Computed properties of Rb2Cs2HgP2 (R-3m)

This crystal was built from Rb2K2HgP2 (R-3m; itself a constructed crystal) by replacing K by Cs.

VASP relaxed the cell in r2SCAN, with PBE PAW potentials (P, Rb_sv, Cs_sv, Hg), a 450 eV cutoff, Gaussian smearing of 0.02 eV. That geometry also served for the hybrid HSE06 (VASP).

Computing times, on virtual CPUs of a shared Intel Xeon server
Method | k-points | One run
r2SCAN (VASP) | 5×5×5 | not given
TPSS (Quantum ESPRESSO) | 5×5×5 | 6.3 min on 6 CPUs
HLE17 (VASP) | 5×5×5 | not given
HSE06 (VASP) | 3×3×3 | not given
DD-RSH-CAM (VASP) | 3×3×3 | not given
One run is the wall time to compute the 7-atom cell from scratch, at fixed geometry with those k-points, plus any analysis of its bands, orbitals and charges, which differs between methods. One run of DD-RSH-CAM (VASP) leaves out the run for its permittivity.

Spin-orbit coupling is left out of the properties listed below, though the crystal holds Hg. The formation energy's elemental references include orthorhombic P. For the thermal conductivity, force constants were fitted to randomly displaced supercells, with k-meshes of their own, for the phonons' Boltzmann equation with three-phonon, four-phonon and isotope scattering. The crystal is perfect, ordered and at its 0 K volume, and conduction and scattering by electrons are left out. With r2SCAN or PBEsol, half of about 90 measured crystals came within a fifth and nine in ten within a factor of 2, not counting the softest and most anharmonic, for which no value is given. Heat that tunnels between modes is added, by Wigner's formula. Where no program gave Born charges under r2SCAN, PBEsol's were used, which in eleven tests changed a value by up to 4%. A random alloy can conduct several times less than an ordered one, and tens of times less if its masses differ widely. A learned potential lacks long-range dipole forces, and is typically 10 to 25% from DFT.

The crystal is trigonal (R-3m). Its primitive cell in extended XYZ format, in Å:
7
Lattice="3.0728 5.3223 0 -3.0728 5.3223 0 0 -3.5482 9.165" pbc="T T T"
P 0 0 2.402
P 0 7.096 6.763
Cs 0 3.548 1.416
Cs 0 3.548 7.749
Rb 0 0 5.722
Rb 0 7.096 3.443
Hg 0 0 0

Property | Method and value
Band gap (eV) | r2SCAN gives 1.08, HSE06 gives 1.43
Formation energy (eV/atom) | r2SCAN gives −0.463
Volume per atom (Å³) | r2SCAN gives 42.83
Mean lattice thermal conductivity at 300 K (W/(m K)) | r2SCAN gives 0.624

In r2SCAN the gap is indirect; the valence edge is mainly P p. All-electron LDA (VWN) in the program FLEUR disagrees on the band gap, giving 0.59 eV. LDA in the program ABINIT disagrees on the band gap, giving 0.59 eV.

At 0 K, r2SCAN finds no imaginary vibration at the zone centre.